Relaxed structures: P63/mmc Re(10-10) on P6/mmm SrPd5(10-10)

2 cells of Re(10-10) on 1 of SrPd5(10-10), with [0001] along [0001]; the film is strained by −1.3% and −2.1% in the plane and +1.3% along its normal. The learned potential PET-MAD placed the film on the substrate, for up to three pairs of terminations. DFT then relaxed up to 6 Å on each side of the interface, with the rest of the substrate held and the rest of the film rigid, and the same atoms of each slab alone.

The interface (15 Pd, 20 Re and 3 Sr atoms), relaxed in r2SCAN+rVV10:
38
Lattice="4.3904 0 0 0 5.3874 0 0 0 38.4" pbc="T T F"
Pd 2.195 5.386 7.087
Sr 0.002 2.695 7.231
Pd 0.001 5.387 8.639
Pd 2.196 1.347 9.414
Pd 2.197 4.037 9.412
Pd 0.001 2.694 10.228
Pd 2.194 2.692 11.745
Sr 0.003 0.002 11.751
Pd 0 2.694 13.287
Pd 2.195 1.347 14.065
Pd 2.195 4.04 14.065
Pd 4.39 0.001 14.829
Sr 0.011 2.694 16.403
Pd 2.195 5.385 16.383
Pd 2.21 1.344 18.644
Pd 2.21 4.029 18.642
Pd 0.015 5.38 19.35
Pd 0.015 2.686 19.456
Re 2.21 2.686 21.047
Re 2.21 5.38 21.002
Re 0.015 1.331 21.867
Re 0.015 4.04 21.867
Re 2.21 1.337 23.413
Re 2.21 4.035 23.413
Re 0.015 2.686 24.26
Re 0.015 5.38 24.264
Re 2.21 2.686 25.845
Re 2.21 5.38 25.843
Re 0.016 1.339 26.676
Re 0.016 4.033 26.676
Re 2.207 1.339 28.286
Re 2.207 4.032 28.286
Re 0.017 2.686 29.119
Re 0.017 5.38 29.119
Re 2.211 2.689 30.709
Re 2.211 5.382 30.709
Re 0.013 1.336 31.384
Re 0.013 4.029 31.384

The slab of P6/mmm SrPd5(10-10) alone (15 Pd and 3 Sr atoms), relaxed in r2SCAN+rVV10:
18
Lattice="4.3904 0 0 0 5.3874 0 0 0 25.6" pbc="T T F"
Pd 2.195 5.386 6.699
Sr 0.002 2.695 6.844
Pd 0.001 5.387 8.251
Pd 2.196 1.347 9.026
Pd 2.197 4.037 9.024
Pd 0.001 2.694 9.84
Sr 0.003 0.002 11.363
Pd 2.194 2.692 11.357
Pd 0 2.694 12.899
Pd 2.195 1.347 13.677
Pd 2.195 4.04 13.677
Pd 0 0.001 14.439
Pd 2.195 0 16.001
Sr 0.001 2.695 15.976
Pd 4.389 0.001 17.676
Pd 2.194 1.367 18.296
Pd 2.194 4.022 18.297
Pd 4.39 2.695 18.882

The strained slab of P63/mmc Re(10-10) alone (20 Re atoms), relaxed in r2SCAN+rVV10:
20
Lattice="4.3904 0 0 0 5.3874 0 0 0 24" pbc="T T F"
Re 2.211 2.681 6.863
Re 2.211 5.375 6.863
Re 0.017 1.336 7.568
Re 0.017 4.03 7.568
Re 2.211 1.335 9.151
Re 2.211 4.029 9.151
Re 0.016 2.682 9.98
Re 0.016 5.376 9.98
Re 2.211 2.682 11.581
Re 2.211 5.376 11.581
Re 0.017 1.335 12.4
Re 0.017 4.029 12.4
Re 2.208 1.335 14.011
Re 2.208 4.028 14.011
Re 0.018 2.682 14.844
Re 0.018 5.376 14.844
Re 2.212 2.685 16.434
Re 2.212 5.378 16.434
Re 0.014 1.332 17.109
Re 0.014 4.026 17.109
